Relaxed crystal structures

CuNi(CN)4 (Cmcm), relaxed in r2SCAN+rVV10:
{"group": "Cmcm", "cell": {"a": 9.813, "b": 9.863, "c": 5.981}, "sites": [["Cu", "4c", 0, 0.1126, 0.25], ["Ni", "4c", 0, 0.612, 0.25], ["C", "4c", 0, 0.4266, 0.25], ["C", "4c", 0, 0.7978, 0.25], ["C", "8g", 0.1867, 0.6124, 0.25], ["N", "4c", 0, 0.3091, 0.25], ["N", "4c", 0, 0.9154, 0.25], ["N", "8g", 0.1954, 0.1127, 0.25]]}

Ni(CN)2 (Cmcm), relaxed in r2SCAN+rVV10:
{"group": "Cmcm", "cell": {"a": 9.599, "b": 9.603, "c": 6.233}, "sites": [["Ni", "4c", 0, 0.0816, 0.25], ["Ni", "4c", 0, 0.5814, 0.25], ["C", "4c", 0, 0.3912, 0.25], ["C", "4c", 0, 0.7719, 0.25], ["C", "8g", 0.1905, 0.5823, 0.25], ["N", "4c", 0, 0.2707, 0.25], ["N", "4c", 0, 0.8924, 0.25], ["N", "8g", 0.189, 0.0824, 0.25]]}

CaNi(CN)2 (R-3m), relaxed in r2SCAN+rVV10:
{"group": "R-3m", "cell": {"a": 3.61, "c": 25.132}, "sites": [["Ni", "3a", 0, 0, 0], ["Ca", "3b", 0, 0, 0.5], ["C", "6c", 0, 0, 0.0703], ["N", "6c", 0, 0, 0.118]]}

CaNi(CN)2 (P21/m), relaxed in r2SCAN+rVV10:
{"group": "P2_1/m", "cell": {"a": 7.001, "b": 3.571, "c": 8.625, "beta": 124.3}, "sites": [["Ni", "2e", 0.0397, 0.25, -0.0774], ["Ca", "2e", 0.7153, 0.25, 0.4722], ["C", "2e", 0.1558, 0.25, 0.1753], ["C", "2e", 0.1589, 0.25, 0.7858], ["N", "2e", 0.3089, 0.25, 0.3435], ["N", "2e", 0.2105, 0.25, 0.6755]]}

CaNi(CN)2 (P3m1), relaxed in r2SCAN+rVV10:
{"group": "P3m1", "cell": {"a": 3.5, "c": 7.354}, "sites": [["Ca", "1a", 0, 0, 0], ["N", "1b", "1/3", "2/3", 0.1744], ["C", "1b", "1/3", "2/3", 0.344], ["Ni", "1c", "2/3", "1/3", 0.4158], ["C", "1c", "2/3", "1/3", 0.6578], ["N", "1c", "2/3", "1/3", 0.8204]]}

CaNi(CN)2 (Cm), relaxed in r2SCAN+rVV10:
{"group": "Cm", "cell": {"a": 6.708, "b": 3.455, "c": 7.121, "beta": 90.46}, "sites": [["Ca", "2a", 0, 0, 0], ["N", "2a", 0.3167, 0, 0.1674], ["C", "2a", 0.3716, 0, 0.333], ["Ni", "2a", 0.8661, 0, 0.4533], ["C", "2a", 0.7355, 0, 0.67], ["N", "2a", 0.6684, 0, 0.8251]]}

ZnNi(CN)2 (P3m1), relaxed in r2SCAN:
{"group": "P3m1", "cell": {"a": 3.172, "c": 7.926}, "sites": [["Zn", "1c", "2/3", "1/3", 0], ["N", "1b", "1/3", "2/3", 0.1106], ["C", "1b", "1/3", "2/3", 0.2747], ["Ni", "1c", "2/3", "1/3", 0.377], ["C", "1c", "2/3", "1/3", 0.6152], ["N", "1c", "2/3", "1/3", 0.7616]]}

ZnNi(CN)2 (P-4m2), relaxed in r2SCAN:
{"group": "P-4m2", "cell": {"a": 3.298, "c": 6.667}, "sites": [["Ni", "1a", 0, 0, 0], ["Zn", "1d", 0, 0, 0.5], ["C", "2g", 0, 0.5, 0.145], ["N", "2g", 0, 0.5, 0.3293]]}

ZnNi(CN)2 (R3m), relaxed in r2SCAN:
{"group": "R3m", "cell": {"a": 3.171, "c": 23.765}, "sites": [["Zn", "3a", 0, 0, 0], ["Ni", "3a", 0, 0, 0.2079], ["C", "3a", 0, 0, 0.1284], ["C", "3a", 0, 0, 0.5751], ["N", "3a", 0, 0, 0.0796], ["N", "3a", 0, 0, 0.6299]]}

CdNi(CN)2 (Cm), relaxed in r2SCAN+rVV10:
{"group": "Cm", "cell": {"a": 5.892, "b": 10.189, "c": 8.652, "beta": 103.17}, "sites": [["Cd", "2a", 0.1667, 0, 0.495], ["Cd", "4b", 0.16, 0.3328, 0.479], ["Ni", "2a", 0.7241, 0, -0.0152], ["Ni", "4b", 0.1258, 0.135, -0.0159], ["C", "2a", 0.7593, 0, 0.1936], ["C", "2a", 0.6193, 0, 0.7759], ["C", "4b", 0.2167, 0.1528, 0.1928], ["C", "4b", 0.077, 0.1565, 0.7758], ["N", "2a", 0.7843, 0, 0.3353], ["N", "2a", 0.5503, 0, 0.6342], ["N", "4b", 0.2767, 0.1641, 0.3344], ["N", "4b", 0.0429, 0.1698, 0.6345]]}

CaNi(CN)2 (R3m), relaxed in r2SCAN+rVV10:
{"group": "R3m", "cell": {"a": 3.438, "c": 22.742}, "sites": [["Ca", "3a", 0, 0, 0], ["Ni", "3a", 0, 0, 0.1437], ["C", "3a", 0, 0, 0.2222], ["N", "3a", 0, 0, 0.2749], ["N", "3a", 0, 0, 0.7267], ["C", "3a", 0, 0, 0.7815]]}

CaNi(CN)2 (R-3m), relaxed in r2SCAN:
{"group": "R-3m", "cell": {"a": 3.669, "c": 25.004}, "sites": [["Ca", "3a", 0, 0, 0], ["Ni", "3b", 0, 0, 0.5], ["C", "6c", 0, 0, 0.4293], ["N", "6c", 0, 0, 0.3814]]}

CaNi(CN)2 (P63/mmc), relaxed in r2SCAN+rVV10:
{"group": "P6_3/mmc", "cell": {"a": 3.608, "c": 16.762}, "sites": [["Ca", "2a", 0, 0, 0], ["Ni", "2c", "1/3", "2/3", 0.25], ["C", "4f", "1/3", "2/3", 0.1446], ["N", "4f", "1/3", "2/3", 0.0731]]}

CdNi(CN)2 (P31m), relaxed in r2SCAN+rVV10:
{"group": "P31m", "cell": {"a": 6.084, "c": 7.608}, "sites": [["Cd", "1a", 0, 0, 0], ["Cd", "2b", "1/3", "2/3", 0.0389], ["N", "3c", 0.3296, 0, 0.1825], ["C", "3c", 0.2543, 0, 0.3322], ["Ni", "3c", 0.7627, 0, 0.4835], ["C", "3c", 0.6685, 0, 0.7091], ["N", "3c", 0.6527, 0, 0.8664]]}

CdNi(CN)2 (P31m), relaxed in r2SCAN:
{"group": "P31m", "cell": {"a": 6.169, "c": 7.568}, "sites": [["Cd", "1a", 0, 0, 0], ["Cd", "2b", "1/3", "2/3", 0.0403], ["N", "3c", 0.3294, 0, 0.183], ["C", "3c", 0.2521, 0, 0.3323], ["Ni", "3c", 0.7665, 0, 0.4843], ["C", "3c", 0.6708, 0, 0.7105], ["N", "3c", 0.6532, 0, 0.8684]]}
